Relaxed point defects in MgPd2Cu (I4/mmm)

Each is one defect in a periodic cell, named by the atoms that it adds and removes. Nearby atoms may have rearranged, and its site needn't be the most stable one. Unless it was free, the lattice is the bulk crystal's, which may come from another functional.

One Mg vacancy (Cu18Mg17Pd36), relaxed in r2SCAN:
71
Lattice="-6.4344 -6.4344 -6.1692 -6.4344 6.4344 -6.1692 6.4344 6.4344 -6.1692" pbc="T T T"
Pd -6.434 4.405 -15.543
Pd -4.405 6.434 -15.543
Mg -4.324 4.324 -13.959
Cu -6.434 2.199 -13.902
Cu -2.199 6.434 -13.902
Cu -2.129 2.129 -13.815
Pd -8.559 2.164 -12.351
Pd -4.309 2.164 -12.351
Pd -2.164 4.309 -12.351
Pd -2.164 8.559 -12.351
Pd -10.788 0 -12.258
Pd -2.081 0 -12.258
Pd 0 2.081 -12.258
Pd -6.434 4.291 -12.336
Pd -4.291 6.434 -12.336
Pd 0 10.788 -12.258
Mg -8.585 0 -10.753
Mg -4.284 0 -10.753
Cu -6.434 2.133 -10.814
Cu -2.177 2.177 -10.835
Mg -4.294 4.294 -10.768
Mg 0 4.284 -10.753
Cu -2.133 6.434 -10.814
Mg 0 8.585 -10.753
Pd -2.03 0 -9.374
Pd 0 2.03 -9.374
Pd -6.434 4.305 -9.25
Pd -4.305 6.434 -9.25
Pd -8.569 -2.162 -9.244
Pd -4.3 -2.162 -9.244
Pd -6.434 0 -9.216
Pd -8.569 2.162 -9.244
Pd -4.3 2.162 -9.244
Pd -2.162 4.3 -9.244
Pd 2.162 4.3 -9.244
Pd 0 6.434 -9.216
Pd -2.162 8.569 -9.244
Pd 2.162 8.569 -9.244
Mg -2.11 -2.11 -7.79
Mg -2.11 2.11 -7.79
Mg 2.11 2.11 -7.79
Mg -6.434 -2.202 -7.704
Cu -4.235 0 -7.733
Cu 0 0 -7.682
Mg -6.434 2.202 -7.704
Cu 0 4.235 -7.733
Mg -2.202 6.434 -7.704
Mg 2.202 6.434 -7.704
Cu -4.306 -4.306 -7.646
Cu -4.306 4.306 -7.646
Cu 4.306 4.306 -7.646
Pd -4.27 -2.125 -6.182
Pd -6.434 0 -6.199
Pd -2.143 0 -6.167
Pd -4.27 2.125 -6.182
Pd 0 2.143 -6.167
Pd -2.125 4.27 -6.182
Pd 2.125 4.27 -6.182
Pd 0 6.434 -6.199
Cu -4.258 -4.258 -4.666
Cu 0 0 -4.656
Cu -4.258 4.258 -4.666
Cu 4.258 4.258 -4.666
Mg -2.14 -2.14 -4.598
Cu -4.301 0 -4.645
Mg -2.14 2.14 -4.598
Mg 2.14 2.14 -4.598
Cu 0 4.301 -4.645
Pd -2.129 0 -3.081
Pd 0 2.129 -3.081
Mg 0 0 -1.534

One Cu vacancy (Cu17Mg18Pd36), relaxed in r2SCAN:
71
Lattice="-6.4344 -6.4344 -6.1692 -6.4344 6.4344 -6.1692 6.4344 6.4344 -6.1692" pbc="T T T"
Pd -6.434 4.308 -15.404
Pd -4.308 6.434 -15.404
Cu -2.144 2.144 -13.852
Cu -6.434 2.152 -13.852
Mg -4.282 4.282 -13.918
Cu -2.152 6.434 -13.852
Pd -6.434 4.333 -12.371
Pd -4.333 6.434 -12.371
Pd -6.434 0 -12.322
Pd -8.583 2.144 -12.336
Pd -4.286 2.144 -12.336
Pd -2.144 4.286 -12.336
Pd 0 6.434 -12.322
Pd -2.144 8.583 -12.336
Mg 0 0 -10.763
Cu -2.139 2.139 -10.812
Cu -6.434 2.169 -10.84
Mg -4.303 4.303 -10.778
Cu -2.169 6.434 -10.84
Mg -8.605 0 -10.748
Mg -4.264 0 -10.748
Mg 0 4.264 -10.748
Mg 0 8.605 -10.748
Pd -8.573 -2.155 -9.258
Pd -4.295 -2.155 -9.258
Pd -6.434 0 -9.272
Pd -8.573 2.155 -9.258
Pd -4.295 2.155 -9.258
Pd -2.155 4.295 -9.258
Pd 2.155 4.295 -9.258
Pd 0 6.434 -9.272
Pd -2.155 8.573 -9.258
Pd 2.155 8.573 -9.258
Pd -2.126 0 -9.234
Pd 0 2.126 -9.234
Pd -6.434 4.289 -9.246
Pd -4.289 6.434 -9.246
Cu -4.29 -4.29 -7.683
Mg -2.153 -2.153 -7.749
Mg -6.434 -2.132 -7.74
Cu -4.282 0 -7.683
Mg -6.434 2.132 -7.74
Mg -2.153 2.153 -7.749
Mg 2.153 2.153 -7.749
Cu -4.29 4.29 -7.683
Cu 0 4.282 -7.683
Cu 4.29 4.29 -7.683
Mg -2.132 6.434 -7.74
Mg 2.132 6.434 -7.74
Pd -6.434 -4.292 -6.17
Pd -4.29 -2.149 -6.167
Pd -2.102 0 -6.202
Pd -4.29 2.149 -6.167
Pd 0 2.102 -6.202
Pd -6.434 4.292 -6.17
Pd -2.149 4.29 -6.167
Pd 2.149 4.29 -6.167
Pd -4.292 6.434 -6.17
Pd 4.292 6.434 -6.17
Cu -4.266 0 -4.671
Cu 0 4.266 -4.671
Cu -4.295 -4.295 -4.643
Mg -2.131 -2.131 -4.609
Cu 0 0 -4.637
Mg -2.131 2.131 -4.609
Mg 2.131 2.131 -4.609
Cu -4.295 4.295 -4.643
Cu 4.295 4.295 -4.643
Pd -2.145 0 -3.077
Pd 0 2.145 -3.077
Mg 0 0 -1.573
